Relaxed structures from a DFT study of a Si vacancy near the interface of SiO2 on 4H-SiC(11-20)

They can include metastable forms and reference structures, such as a clean host or a free molecule. Learned potentials proposed many of the starting structures, and made any amorphous part.

A periodic cell (C80H4O57Si105, charge -2), relaxed in r2SCAN:
246
Lattice="10.6618 0 0 0 10.0772 0 0.455 0.5969 26.1351" pbc="T T T"
C 8.086 2.11 0.529
C 6.383 9.54 0.508
C 2.803 2.085 0.611
Si 2.813 0.161 0.685
Si 8.082 0.188 0.725
Si 4.578 5.199 0.738
C 4.569 7.087 0.671
Si 0.997 2.625 0.81
Si 6.316 2.735 0.785
C 0.935 4.528 0.813
C 6.337 4.601 0.834
Si 9.92 5.343 0.832
C 10.041 7.211 0.783
Si 6.351 7.654 0.763
C 1.074 9.516 0.816
Si 1.184 7.672 0.945
Si 5.584 0.193 2.097
Si 3.692 2.692 2.2
Si 8.966 2.691 2.18
C 3.749 9.638 2.228
Si 0.04 0.149 2.278
C 0.083 2.04 2.286
C 5.431 2.083 2.252
C 3.691 4.576 2.256
C 9.012 4.601 2.293
Si 1.928 5.176 2.315
Si 3.821 7.746 2.299
Si 8.995 7.773 2.289
C 8.911 9.627 2.265
Si 7.234 5.228 2.351
C 2.048 7.047 2.415
C 7.19 7.105 2.41
C 8.044 2.026 3.715
Si 7.531 10.08 3.718
Si 2.835 0.177 3.755
C 2.786 2.073 3.752
Si 0.994 2.67 3.805
Si 6.323 2.69 3.793
C 1.016 4.559 3.831
C 6.339 4.556 3.828
Si 4.621 5.246 3.788
Si 9.903 5.204 3.818
C 9.932 7.105 3.797
C 4.862 7.173 3.782
C 6.486 7.61 3.794
Si 1.049 7.728 3.837
C 1.033 9.611 3.776
C 7.185 7.098 5.165
Si 10.719 0.145 5.28
Si 5.619 0.231 5.288
C 0.097 2.041 5.327
Si 8.962 2.636 5.255
Si 3.681 2.708 5.3
C 9.006 4.546 5.33
C 3.691 4.601 5.317
Si 1.925 5.218 5.334
Si 7.234 5.205 5.321
C 1.977 7.114 5.341
Si 8.976 7.74 5.283
Si 3.797 7.755 5.276
C 3.771 9.637 5.277
C 8.934 9.593 5.287
C 5.436 2.12 5.356
Si 2.819 0.17 6.804
C 2.781 2.066 6.836
C 8.109 2.05 6.847
Si 1 2.677 6.846
Si 4.585 5.215 6.847
Si 9.9 5.194 6.842
C 4.598 7.107 6.849
C 9.905 7.088 6.833
Si 1.033 7.729 6.84
Si 6.367 7.734 6.775
C 1.02 9.616 6.833
Si 8.123 10.225 6.827
Si 6.339 2.699 6.86
C 1.02 4.571 6.868
C 6.354 4.581 6.88
C 6.355 9.612 6.895
C 7.259 7.103 8.35
C 5.451 2.06 8.409
C 10.783 2.06 8.41
Si 3.677 2.684 8.366
Si 9.005 2.679 8.369
C 3.688 4.575 8.392
C 9.021 4.568 8.395
Si 1.912 5.205 8.39
Si 7.25 5.212 8.382
C 1.917 7.102 8.394
Si 3.697 7.729 8.358
Si 9.033 7.726 8.363
C 3.679 9.615 8.38
C 9.025 9.612 8.391
Si 5.46 10.24 8.385
Si 10.796 10.242 8.373
C 2.784 2.057 9.91
C 8.117 2.06 9.93
Si 1.01 2.686 9.941
Si 6.342 2.685 9.933
C 1.029 4.573 9.946
C 6.361 4.576 9.938
Si 4.585 5.203 9.915
Si 9.916 5.204 9.911
C 4.593 7.097 9.898
C 9.924 7.099 9.919
Si 1.033 7.727 9.918
Si 6.371 7.728 9.886
C 1.015 9.619 9.936
C 6.347 9.614 9.939
Si 2.79 10.24 9.908
Si 8.127 10.24 9.91
Si 3.667 2.677 11.432
C 7.281 7.102 11.436
Si 3.708 7.712 11.419
Si 9.053 7.732 11.447
C 5.443 2.064 11.493
C 10.772 2.077 11.52
Si 9.001 2.687 11.456
C 3.697 4.56 11.465
C 9.035 4.576 11.459
Si 1.93 5.207 11.47
Si 7.258 5.205 11.456
C 1.932 7.101 11.461
C 3.68 9.602 11.461
C 9.009 9.619 11.463
Si 5.447 10.248 11.458
Si 10.784 10.254 11.469
C 2.735 2.033 12.924
C 4.652 7.034 12.903
Si 6.387 7.737 12.945
C 8.084 2.045 13.002
Si 6.33 2.686 13.039
C 6.38 4.569 13.025
Si 4.599 5.157 13.001
Si 9.95 5.228 12.965
C 9.955 7.11 13.005
Si 1.076 7.741 13.005
C 1.001 9.618 13.018
C 6.308 9.627 13.001
Si 2.768 10.229 12.988
Si 8.087 10.224 12.987
Si 1.017 2.721 13.065
C 1.082 4.619 13.055
Si 3.567 2.593 14.443
Si 8.971 2.729 14.444
Si 3.862 7.677 14.398
C 9.037 4.609 14.482
Si 7.286 5.299 14.495
C 2.078 7.204 14.536
C 7.264 7.159 14.505
Si 9.024 7.7 14.524
C 3.724 9.519 14.485
C 8.99 9.555 14.475
Si 10.7 10.213 14.516
C 5.355 2.038 14.575
C 10.715 2.033 14.601
C 3.726 4.497 14.597
Si 1.991 5.323 14.598
Si 5.452 10.219 14.584
H 8.498 9.929 15.38
H 2.872 2.086 15.643
O 4.761 7.261 15.742
O 0.961 5.051 15.832
O 3.06 9.476 15.815
O 5.47 2.693 15.893
O 6.439 5.006 15.866
Si 10.015 5.311 15.913
O 9.702 6.922 15.858
O 0.562 9.461 15.875
O 6.198 9.465 15.85
O 8.435 2.345 15.969
O 0.322 2.421 16.02
Si 4.989 4.286 15.994
Si 6.298 7.817 15.977
Si 1.787 8.402 15.959
Si 9.661 2.807 16.955
O 9.596 4.43 17.225
O 1.67 7.598 17.349
O 4.369 4.624 17.437
O 6.939 7.488 17.441
O 9.621 2.08 18.363
Si 1.748 7.8 18.946
Si 7.171 8.12 18.932
Si 4.568 4.288 18.998
O 8.623 8.856 18.988
O 3.324 8.059 19.208
O 5.873 9.068 19.162
O 3.979 2.834 19.292
O 0.647 8.929 19.337
O 6.137 4.306 19.36
O 3.737 10.451 19.626
O 1.423 6.482 19.837
Si 9.302 2.113 19.947
O 3.778 5.347 19.903
Si 4.42 9.037 19.871
Si 9.856 9.199 20.013
O 7.756 2.45 20.232
O 7.19 7.081 20.16
Si 3.303 1.756 20.259
O 1.707 1.98 20.259
O 9.693 0.654 20.468
O 10.177 3.207 20.742
Si 6.867 3.714 20.688
Si 2.487 5.71 20.803
Si 1 2.974 21.328
O 1.768 4.395 21.379
O 7.74 4.887 21.351
O 9.794 8.373 21.388
O 4.59 8.655 21.426
Si 7.18 6.374 21.623
O 3.716 1.802 21.811
O 5.752 3.321 21.762
O 3.024 6.619 22.031
O 5.662 6.385 22.192
Si 4.407 7.387 22.424
Si 5.003 2.23 22.682
O 8.122 7.044 22.743
O 1.022 2.305 22.801
Si 9.041 8.374 22.825
O 5.957 0.962 22.873
O 8.076 9.645 23.017
Si 7.227 0.672 23.853
O 8.065 2.061 23.923
O 4.385 7.919 23.932
O 10.04 3.764 24.044
O 10.156 8.29 23.989
O 4.527 2.873 24.064
Si 0.858 3.136 24.193
O 2.233 4.014 24.343
O 7.608 4.595 24.455
Si 8.643 3.317 24.784
Si 3.636 3.657 25.163
O 6.479 10.325 25.225
Si 3.967 8.369 25.431
O 4.323 5.09 25.544
Si 10.306 8.98 25.455
O 3.854 10.006 25.516
O 9.168 10.133 25.514
Si 7.793 5.803 25.568
O 7.53 7.437 25.586
O 0.984 9.941 25.569
O 0.752 2.455 25.653
H 6.013 2.879 25.748
O 9.405 5.617 25.705
O 2.481 7.748 25.747
H 1.908 5.517 26.071

A periodic cell (C80H4O57Si105, charge +1, net moment 1 μB), relaxed in r2SCAN:
246
Lattice="10.6618 0 0 0 10.0772 0 0.455 0.5969 26.1351" pbc="T T T"
C 8.119 2.085 0.517
Si 2.835 0.158 0.625
C 2.846 2.077 0.59
Si 6.436 7.537 0.642
Si 8.153 0.191 0.702
Si 4.589 5.171 0.711
C 4.631 7.063 0.693
C 10.115 7.198 0.708
C 6.481 9.457 0.659
Si 1.04 2.621 0.762
Si 6.347 2.675 0.767
C 0.969 4.519 0.775
C 6.358 4.57 0.77
Si 9.962 5.326 0.753
C 1.114 9.504 0.75
Si 1.254 7.663 0.895
Si 9.016 2.706 2.128
Si 5.471 0.072 2.206
Si 0.139 0.162 2.219
Si 3.718 2.662 2.194
C 3.722 4.564 2.247
C 9.041 4.63 2.241
Si 7.267 5.212 2.243
Si 9.15 7.768 2.175
C 3.688 9.617 2.201
C 9.003 9.622 2.229
C 0.117 2.049 2.253
C 5.485 1.99 2.266
Si 1.941 5.159 2.292
Si 3.807 7.732 2.291
C 2.051 7.034 2.398
C 2.793 2.071 3.735
C 8.117 2.056 3.707
Si 8.095 0.134 3.776
Si 2.804 0.179 3.755
Si 1.008 2.686 3.792
Si 6.358 2.688 3.769
C 1.018 4.57 3.807
C 6.372 4.617 3.764
Si 9.911 5.212 3.798
Si 4.621 5.261 3.789
C 9.882 7.113 3.754
C 4.78 7.211 3.837
Si 1.047 7.732 3.817
C 6.33 9.421 3.789
C 1.026 9.616 3.759
C 6.166 7.886 4.133
C 7.11 7.217 5.191
Si 0.122 0.186 5.31
Si 5.448 0.176 5.307
C 0.115 2.079 5.317
C 5.463 2.085 5.299
Si 3.681 2.711 5.288
Si 8.997 2.704 5.287
C 3.695 4.61 5.301
C 8.991 4.612 5.308
Si 1.91 5.219 5.336
Si 7.21 5.276 5.298
C 1.908 7.115 5.342
Si 3.694 7.761 5.333
Si 8.953 7.767 5.279
C 3.672 9.641 5.305
C 9.006 9.641 5.301
Si 2.78 0.197 6.848
Si 8.112 0.197 6.85
C 2.785 2.093 6.826
C 8.115 2.091 6.831
C 6.343 4.617 6.839
C 9.859 7.126 6.815
C 1.003 9.638 6.847
C 6.334 9.649 6.845
Si 1.004 2.71 6.863
Si 6.341 2.719 6.85
C 1.008 4.599 6.861
Si 4.564 5.236 6.861
Si 9.889 5.23 6.851
C 4.559 7.13 6.857
Si 0.995 7.75 6.861
Si 6.322 7.769 6.851
Si 5.442 0.202 8.391
Si 10.775 0.195 8.397
C 5.447 2.097 8.386
C 10.776 2.089 8.401
Si 3.667 2.714 8.38
Si 9.001 2.714 8.388
C 3.673 4.601 8.387
C 9.006 4.602 8.383
Si 1.896 5.231 8.406
Si 7.231 5.234 8.39
C 1.886 7.128 8.391
C 7.23 7.129 8.367
Si 3.666 7.753 8.389
Si 9.001 7.754 8.382
C 3.666 9.642 8.381
C 8.998 9.642 8.379
C 2.774 2.084 9.905
C 8.107 2.09 9.922
Si 6.331 2.714 9.941
C 1.013 4.6 9.941
C 6.345 4.603 9.927
Si 4.567 5.229 9.932
Si 9.9 5.232 9.924
C 4.568 7.123 9.903
C 9.901 7.128 9.912
Si 1.01 7.754 9.937
Si 6.344 7.753 9.916
C 0.996 9.645 9.934
C 6.329 9.643 9.921
Si 2.774 10.268 9.928
Si 8.107 10.271 9.926
Si 1 2.713 9.956
Si 3.655 2.704 11.443
C 7.261 7.128 11.439
Si 3.686 7.737 11.44
C 5.432 2.091 11.482
C 10.76 2.103 11.512
Si 8.99 2.714 11.469
C 3.681 4.586 11.465
C 9.019 4.602 11.455
Si 1.914 5.233 11.484
Si 7.241 5.231 11.467
C 1.91 7.127 11.461
Si 9.032 7.758 11.462
C 3.662 9.627 11.462
C 8.991 9.645 11.457
Si 5.427 10.275 11.466
Si 10.767 10.281 11.484
C 2.724 2.057 12.921
C 4.633 7.058 12.906
C 8.072 2.069 12.999
Si 6.319 2.71 13.046
C 6.364 4.593 13.021
Si 4.583 5.181 13.015
Si 9.935 5.252 12.977
C 9.936 7.135 13.004
Si 1.057 7.765 13.02
Si 6.367 7.761 12.96
C 0.984 9.641 13.017
C 6.291 9.652 12.995
Si 8.07 10.249 12.997
Si 2.75 10.255 13.002
Si 1.006 2.746 13.069
C 1.066 4.643 13.054
Si 3.843 7.701 14.409
Si 3.555 2.613 14.45
Si 8.963 2.75 14.453
C 9.023 4.63 14.485
Si 7.273 5.32 14.503
C 2.06 7.226 14.538
C 7.247 7.18 14.504
Si 9.006 7.723 14.536
C 3.707 9.542 14.492
C 8.974 9.579 14.476
Si 10.685 10.235 14.527
C 5.344 2.059 14.573
C 10.709 2.055 14.592
C 3.711 4.518 14.602
Si 1.978 5.347 14.61
Si 5.436 10.24 14.594
H 8.48 9.955 15.38
H 2.855 2.095 15.641
O 4.745 7.277 15.744
O 0.946 5.075 15.836
O 3.047 9.495 15.819
O 6.187 9.48 15.848
O 5.459 2.711 15.887
O 6.422 5.026 15.867
Si 10 5.332 15.926
O 9.687 6.943 15.859
O 0.547 9.477 15.879
O 8.444 2.354 15.976
O 0.333 2.454 15.995
Si 4.976 4.302 16.005
Si 6.282 7.832 15.982
Si 1.773 8.421 15.974
Si 9.682 2.819 16.95
O 9.588 4.439 17.23
O 6.935 7.487 17.433
O 1.671 7.604 17.356
O 4.359 4.62 17.453
O 9.71 2.067 18.345
Si 7.185 8.111 18.921
Si 4.568 4.247 19.002
Si 1.765 7.769 18.957
O 8.638 8.847 18.966
O 3.352 7.983 19.221
O 5.887 9.056 19.17
O 4.061 2.756 19.274
O 6.132 4.305 19.384
O 0.672 8.901 19.366
O 3.69 10.382 19.642
Si 9.339 2.088 19.912
O 3.752 5.25 19.946
O 1.427 6.456 19.856
Si 4.43 8.993 19.863
Si 9.866 9.186 19.99
O 7.784 2.415 20.143
Si 3.324 1.72 20.238
O 1.741 2.015 20.236
O 7.222 7.066 20.153
O 9.717 0.636 20.463
Si 6.902 3.657 20.651
O 10.177 3.178 20.758
Si 2.478 5.683 20.828
Si 1.009 2.967 21.313
O 7.771 4.826 21.33
O 9.745 8.37 21.376
O 4.629 8.62 21.426
O 1.732 4.402 21.458
Si 7.209 6.312 21.582
O 3.74 1.765 21.801
O 5.871 3.179 21.782
O 3.052 6.59 22.054
O 5.697 6.323 22.178
Si 4.453 7.339 22.392
Si 5.019 2.167 22.677
O 8.156 6.942 22.741
O 1.049 2.256 22.787
Si 9.019 8.304 22.801
O 5.875 0.857 23.046
O 8.002 9.513 23.138
Si 7.187 0.574 23.933
O 4.489 7.874 23.926
O 10.174 8.254 23.949
O 8.062 1.942 23.971
O 4.556 2.881 24.045
O 10.05 3.701 24.04
Si 0.882 3.088 24.155
O 2.233 3.999 24.349
O 7.618 4.497 24.413
Si 8.658 3.234 24.732
Si 3.654 3.653 25.115
O 7.497 7.372 25.422
Si 4.048 8.354 25.384
Si 10.366 8.965 25.372
O 6.507 10.294 25.412
O 4.331 5.085 25.529
Si 7.809 5.741 25.452
O 1.032 9.93 25.51
O 3.916 9.987 25.496
O 9.204 10.084 25.535
O 0.782 2.425 25.64
H 6.028 2.836 25.737
O 9.417 5.625 25.654
O 2.57 7.726 25.733
H 1.952 5.504 26.037

A periodic cell (C80H4O57Si105, charge +1, net moment 1 μB), relaxed in r2SCAN:
246
Lattice="10.6618 0 0 0 10.0772 0 0.455 0.5969 26.1351" pbc="T T T"
C 8.105 2.129 0.529
Si 2.811 0.17 0.629
C 2.825 2.086 0.592
C 6.444 9.521 0.641
Si 8.128 0.232 0.717
Si 4.577 5.198 0.72
C 4.557 7.087 0.663
Si 1.017 2.645 0.767
Si 6.34 2.749 0.761
C 0.941 4.547 0.793
C 6.345 4.615 0.83
Si 9.928 5.367 0.802
C 10.027 7.239 0.793
Si 6.332 7.634 0.767
C 1.082 9.519 0.787
Si 1.182 7.676 0.934
Si 5.455 0.217 2.136
Si 9.018 2.75 2.128
Si 0.113 0.184 2.241
Si 3.688 2.684 2.186
C 3.695 4.561 2.244
C 3.721 9.62 2.224
C 0.11 2.066 2.263
C 5.464 2.062 2.255
C 9.021 4.639 2.277
Si 1.927 5.173 2.298
Si 7.235 5.225 2.341
Si 3.802 7.711 2.278
Si 9.001 7.775 2.3
C 8.975 9.665 2.256
C 2.041 7.046 2.407
C 7.153 7.138 2.448
Si 2.805 0.179 3.746
C 2.791 2.066 3.737
C 8.129 2.111 3.721
Si 8.115 0.255 3.761
Si 1.006 2.69 3.794
Si 6.351 2.691 3.784
C 6.349 4.541 3.82
C 1.021 4.569 3.819
Si 4.6 5.189 3.785
Si 9.915 5.219 3.812
C 4.829 7.113 3.78
C 9.933 7.12 3.792
C 6.379 7.382 3.807
Si 1.056 7.726 3.833
C 1.031 9.617 3.764
C 7.15 7.105 5.14
Si 0.123 0.175 5.296
Si 5.456 0.219 5.327
C 0.121 2.062 5.321
C 5.462 2.072 5.312
Si 3.673 2.694 5.289
Si 9.016 2.704 5.303
C 3.692 4.578 5.314
C 9.017 4.584 5.329
Si 1.92 5.209 5.338
Si 7.234 5.19 5.326
C 1.966 7.106 5.334
Si 3.769 7.715 5.292
Si 8.973 7.728 5.271
C 3.725 9.609 5.261
C 8.968 9.625 5.28
Si 2.802 0.171 6.831
Si 8.13 0.179 6.844
C 2.795 2.062 6.824
C 8.126 2.068 6.835
C 4.586 7.098 6.843
C 9.888 7.112 6.816
Si 1.03 7.726 6.849
Si 6.347 7.715 6.781
C 1.017 9.616 6.829
C 6.36 9.609 6.799
Si 1.014 2.691 6.863
Si 6.356 2.694 6.865
C 1.022 4.581 6.865
C 6.352 4.575 6.862
Si 4.578 5.204 6.859
Si 9.907 5.214 6.859
C 7.25 7.106 8.328
C 5.458 2.061 8.385
C 10.79 2.067 8.4
Si 3.679 2.687 8.377
Si 9.016 2.694 8.39
C 3.688 4.575 8.387
C 9.023 4.581 8.387
Si 1.912 5.209 8.405
Si 7.248 5.209 8.391
C 1.908 7.105 8.386
Si 3.688 7.723 8.373
Si 9.024 7.731 8.372
C 3.681 9.612 8.363
C 9.017 9.62 8.368
Si 5.453 10.248 8.373
Si 10.794 10.252 8.388
C 2.788 2.059 9.9
C 8.121 2.067 9.92
Si 6.346 2.689 9.94
C 1.029 4.579 9.941
C 6.36 4.579 9.926
Si 4.583 5.204 9.929
Si 9.916 5.211 9.925
C 4.587 7.098 9.89
C 9.917 7.107 9.907
Si 1.028 7.731 9.93
Si 6.363 7.726 9.89
C 1.012 9.623 9.924
C 6.348 9.616 9.898
Si 2.789 10.244 9.918
Si 8.126 10.249 9.915
Si 1.014 2.692 9.954
Si 3.669 2.681 11.439
C 7.276 7.106 11.423
Si 3.703 7.713 11.43
C 3.678 9.604 11.449
C 9.006 9.623 11.448
C 5.446 2.067 11.476
C 10.774 2.082 11.51
Si 9.004 2.693 11.467
C 3.696 4.563 11.461
C 9.034 4.581 11.453
Si 1.929 5.211 11.482
Si 7.256 5.208 11.464
C 1.927 7.106 11.455
Si 9.048 7.736 11.454
Si 5.442 10.252 11.453
Si 10.782 10.26 11.476
C 2.738 2.036 12.915
C 4.647 7.037 12.898
Si 6.382 7.739 12.949
C 8.086 2.049 12.994
Si 6.333 2.689 13.041
C 6.378 4.572 13.017
Si 4.597 5.16 13.011
Si 9.949 5.232 12.975
C 9.951 7.115 12.997
Si 1.072 7.745 13.015
C 0.998 9.621 13.008
C 6.305 9.63 12.981
Si 2.765 10.234 12.993
Si 8.084 10.229 12.988
Si 1.02 2.727 13.069
C 1.081 4.623 13.051
Si 3.568 2.594 14.446
Si 8.974 2.732 14.449
Si 3.857 7.68 14.403
C 9.036 4.611 14.48
Si 7.287 5.301 14.5
C 2.073 7.208 14.535
C 7.26 7.161 14.497
Si 9.019 7.703 14.529
C 3.721 9.522 14.482
C 8.987 9.559 14.466
Si 10.697 10.219 14.518
C 5.357 2.039 14.568
C 10.72 2.038 14.592
C 3.725 4.499 14.597
Si 1.992 5.327 14.608
Si 5.449 10.221 14.584
H 8.494 9.936 15.37
H 2.866 2.076 15.635
O 4.758 7.259 15.736
O 0.959 5.054 15.832
O 3.06 9.478 15.809
O 6.202 9.462 15.836
O 5.47 2.691 15.882
O 6.435 5.006 15.862
Si 10.013 5.313 15.923
O 9.701 6.925 15.852
O 0.559 9.466 15.868
O 8.447 2.338 15.968
O 0.334 2.43 15.999
Si 4.989 4.284 16.002
Si 6.295 7.814 15.981
Si 1.783 8.407 15.97
Si 9.678 2.802 16.952
O 9.595 4.423 17.224
O 4.365 4.612 17.442
O 6.937 7.478 17.438
O 1.657 7.608 17.357
O 9.678 2.061 18.352
Si 7.161 8.109 18.932
Si 4.559 4.274 19.003
Si 1.726 7.78 18.96
O 8.607 8.855 18.99
O 3.305 8.015 19.236
O 5.853 9.043 19.157
O 4.025 2.797 19.294
O 6.123 4.333 19.387
O 0.627 8.904 19.375
O 3.7 10.416 19.628
O 1.391 6.455 19.84
Si 9.314 2.104 19.922
O 3.741 5.302 19.917
Si 4.402 9.01 19.865
Si 9.83 9.197 20.018
Si 3.305 1.736 20.245
O 1.716 1.998 20.247
O 7.765 2.451 20.166
O 7.193 7.079 20.176
O 9.682 0.651 20.479
Si 6.881 3.695 20.668
O 10.167 3.196 20.75
Si 2.457 5.696 20.806
Si 0.994 2.973 21.313
O 1.741 4.398 21.431
O 7.741 4.862 21.369
O 9.714 8.394 21.413
O 4.597 8.643 21.429
Si 7.169 6.346 21.618
O 3.716 1.776 21.809
O 5.821 3.227 21.774
O 3.007 6.611 22.033
O 5.649 6.348 22.192
Si 4.401 7.362 22.393
Si 4.995 2.197 22.675
O 1.022 2.288 22.797
O 8.089 7.005 22.784
Si 8.986 8.348 22.843
O 5.878 0.905 23.024
O 7.998 9.581 23.173
Si 7.18 0.66 23.942
O 4.396 7.886 23.925
O 8.047 2.035 23.956
O 4.534 2.898 24.049
O 10.039 3.766 24.046
O 10.13 8.271 24
Si 0.859 3.128 24.162
O 2.219 4.027 24.359
O 7.597 4.587 24.463
Si 8.641 3.316 24.742
Si 3.639 3.675 25.12
Si 3.955 8.351 25.39
Si 10.309 8.979 25.43
O 6.477 10.451 25.418
O 4.322 5.1 25.541
Si 7.801 5.814 25.538
O 3.863 9.992 25.498
O 9.181 10.14 25.547
O 0.758 2.454 25.642
O 7.539 7.452 25.616
O 0.991 9.942 25.558
H 6.014 2.9 25.743
O 9.41 5.644 25.688
O 2.469 7.744 25.744
H 1.912 5.538 26.05

A periodic cell (C80H4O57Si105, charge +2), relaxed in r2SCAN:
246
Lattice="10.6618 0 0 0 10.0772 0 0.455 0.5969 26.1351" pbc="T T T"
C 8.105 2.128 0.53
Si 2.805 0.171 0.617
C 2.825 2.087 0.592
C 4.552 7.084 0.646
C 6.445 9.517 0.639
Si 8.13 0.232 0.713
Si 4.574 5.196 0.705
Si 6.316 7.631 0.749
Si 1.016 2.644 0.757
Si 6.344 2.746 0.755
C 0.942 4.547 0.791
C 6.347 4.622 0.824
Si 9.932 5.369 0.791
C 10.026 7.239 0.792
C 1.079 9.518 0.783
Si 1.183 7.676 0.928
Si 5.435 0.213 2.11
Si 9.019 2.747 2.122
Si 0.115 0.186 2.237
Si 3.686 2.68 2.183
C 3.699 4.567 2.241
C 3.718 9.614 2.221
C 0.109 2.068 2.26
C 5.466 2.055 2.253
C 9.021 4.647 2.274
Si 1.924 5.174 2.294
Si 7.236 5.192 2.336
Si 3.801 7.709 2.252
Si 9.024 7.777 2.303
C 8.972 9.662 2.257
C 2.048 7.047 2.404
C 7.136 7.154 2.47
Si 2.805 0.181 3.746
C 2.792 2.068 3.735
C 8.131 2.11 3.72
Si 8.14 0.257 3.77
Si 1.004 2.691 3.792
Si 6.35 2.67 3.784
C 6.349 4.527 3.815
C 1.022 4.571 3.816
Si 4.601 5.161 3.782
Si 9.921 5.221 3.809
C 4.863 7.131 3.771
C 9.945 7.121 3.789
C 6.383 7.291 3.786
Si 1.068 7.732 3.831
C 1.031 9.621 3.762
C 7.132 7.137 5.096
Si 0.13 0.18 5.302
Si 5.449 0.227 5.345
C 0.12 2.068 5.319
C 5.46 2.076 5.314
Si 3.67 2.696 5.29
Si 9.015 2.707 5.308
C 3.694 4.589 5.31
C 9.013 4.599 5.325
Si 1.916 5.213 5.339
Si 7.229 5.167 5.322
C 1.971 7.11 5.331
Si 3.768 7.72 5.31
Si 8.995 7.732 5.263
C 3.725 9.609 5.259
C 8.973 9.624 5.286
Si 2.8 0.177 6.84
C 2.795 2.069 6.822
C 8.125 2.074 6.834
C 4.582 7.101 6.848
C 9.886 7.117 6.811
Si 6.331 7.721 6.793
C 1.018 9.621 6.83
C 6.363 9.611 6.8
Si 8.133 0.183 6.853
Si 1.013 2.696 6.868
Si 6.357 2.697 6.87
C 1.022 4.587 6.862
C 6.353 4.59 6.857
Si 4.574 5.208 6.867
Si 9.908 5.22 6.866
Si 1.032 7.733 6.853
C 7.251 7.111 8.319
C 5.459 2.07 8.384
C 10.791 2.073 8.4
Si 3.678 2.692 8.383
Si 9.018 2.699 8.398
C 3.687 4.579 8.386
C 9.023 4.586 8.386
Si 1.91 5.213 8.411
Si 7.251 5.216 8.399
C 1.906 7.11 8.386
Si 3.683 7.73 8.385
Si 9.025 7.738 8.377
C 3.682 9.619 8.364
C 9.018 9.626 8.37
Si 5.452 10.254 8.385
Si 10.795 10.258 8.396
C 2.789 2.064 9.9
C 8.122 2.072 9.92
Si 6.348 2.695 9.947
C 1.029 4.584 9.941
C 6.36 4.585 9.924
Si 4.583 5.209 9.936
Si 9.916 5.216 9.931
C 4.587 7.104 9.891
C 9.916 7.112 9.905
Si 1.026 7.736 9.937
Si 6.362 7.732 9.896
C 1.013 9.628 9.925
C 6.349 9.621 9.9
Si 2.788 10.25 9.927
Si 8.127 10.255 9.924
Si 1.014 2.697 9.961
Si 3.67 2.686 11.445
C 7.276 7.111 11.421
Si 3.702 7.718 11.437
C 9.007 9.628 11.449
C 5.447 2.072 11.477
C 10.775 2.087 11.511
Si 9.006 2.698 11.473
C 3.696 4.568 11.461
C 9.034 4.586 11.454
Si 1.929 5.216 11.488
Si 7.257 5.213 11.47
C 1.927 7.11 11.455
Si 9.048 7.741 11.46
C 3.679 9.608 11.451
Si 5.442 10.258 11.46
Si 10.782 10.265 11.484
C 2.739 2.041 12.917
C 4.647 7.041 12.9
C 8.087 2.053 12.995
Si 6.334 2.694 13.047
C 6.379 4.577 13.017
Si 4.597 5.164 13.018
Si 9.95 5.237 12.98
C 9.95 7.12 12.998
Si 1.071 7.749 13.02
Si 6.381 7.744 12.954
C 0.998 9.626 13.01
C 6.305 9.634 12.984
Si 2.765 10.239 12.999
Si 8.084 10.234 12.994
Si 1.021 2.732 13.075
C 1.081 4.628 13.052
Si 3.856 7.684 14.408
Si 3.569 2.598 14.451
Si 8.975 2.736 14.453
C 9.037 4.615 14.482
Si 7.288 5.305 14.504
C 2.072 7.211 14.536
C 7.26 7.164 14.498
Si 9.019 7.707 14.534
C 3.721 9.526 14.486
C 8.988 9.563 14.469
Si 10.697 10.224 14.523
C 5.358 2.043 14.571
C 10.721 2.042 14.594
C 3.725 4.502 14.599
Si 1.992 5.332 14.613
Si 5.449 10.225 14.591
H 8.494 9.941 15.373
H 2.862 2.077 15.636
O 4.758 7.26 15.737
O 0.958 5.057 15.834
O 3.061 9.48 15.811
O 6.203 9.463 15.838
O 5.468 2.695 15.884
O 6.436 5.009 15.863
Si 10.013 5.316 15.929
O 9.701 6.928 15.853
O 0.56 9.469 15.87
O 8.447 2.34 15.968
O 0.335 2.435 16
Si 4.989 4.288 16.007
Si 6.295 7.816 15.985
Si 1.782 8.41 15.975
Si 9.678 2.803 16.955
O 9.594 4.424 17.227
O 4.366 4.615 17.447
O 6.937 7.474 17.44
O 1.656 7.606 17.358
O 9.679 2.055 18.352
Si 7.162 8.108 18.932
Si 4.559 4.264 19.005
Si 1.727 7.773 18.961
O 8.61 8.849 18.986
O 3.31 7.995 19.236
O 5.853 9.043 19.152
O 4.05 2.775 19.283
O 6.12 4.34 19.398
O 0.634 8.9 19.379
O 3.681 10.399 19.631
O 1.385 6.449 19.84
Si 9.311 2.095 19.92
O 3.726 5.272 19.927
Si 4.402 9.001 19.858
Si 9.833 9.191 20.013
Si 3.307 1.731 20.232
O 1.721 2.014 20.234
O 7.761 2.444 20.162
O 7.192 7.084 20.183
O 9.68 0.643 20.481
Si 6.886 3.691 20.667
O 10.159 3.186 20.755
Si 2.446 5.688 20.809
Si 0.99 2.973 21.306
O 7.747 4.857 21.37
O 9.713 8.383 21.409
O 4.604 8.634 21.423
O 1.721 4.402 21.451
Si 7.17 6.339 21.615
O 3.716 1.778 21.799
O 5.838 3.22 21.788
O 3.005 6.604 22.034
O 5.651 6.336 22.197
Si 4.402 7.351 22.378
Si 4.994 2.189 22.665
O 1.023 2.278 22.792
O 8.086 6.994 22.795
Si 8.985 8.336 22.834
O 5.866 0.889 23.028
O 8 9.569 23.179
Si 7.172 0.644 23.931
O 4.396 7.88 23.916
O 8.037 2.021 23.966
O 10.037 3.758 24.045
O 10.129 8.262 23.999
O 4.533 2.88 24.051
Si 0.859 3.119 24.15
O 2.214 4.025 24.362
O 7.593 4.578 24.464
Si 8.639 3.306 24.728
Si 3.638 3.668 25.106
Si 3.945 8.351 25.367
Si 10.31 8.978 25.419
O 6.474 10.428 25.419
O 4.322 5.092 25.537
Si 7.808 5.812 25.521
O 3.858 9.991 25.493
O 0.758 2.45 25.638
O 7.548 7.452 25.624
O 0.993 9.938 25.555
O 9.185 10.138 25.552
H 6.01 2.905 25.74
O 9.414 5.644 25.68
O 2.465 7.741 25.741
H 1.911 5.535 26.045
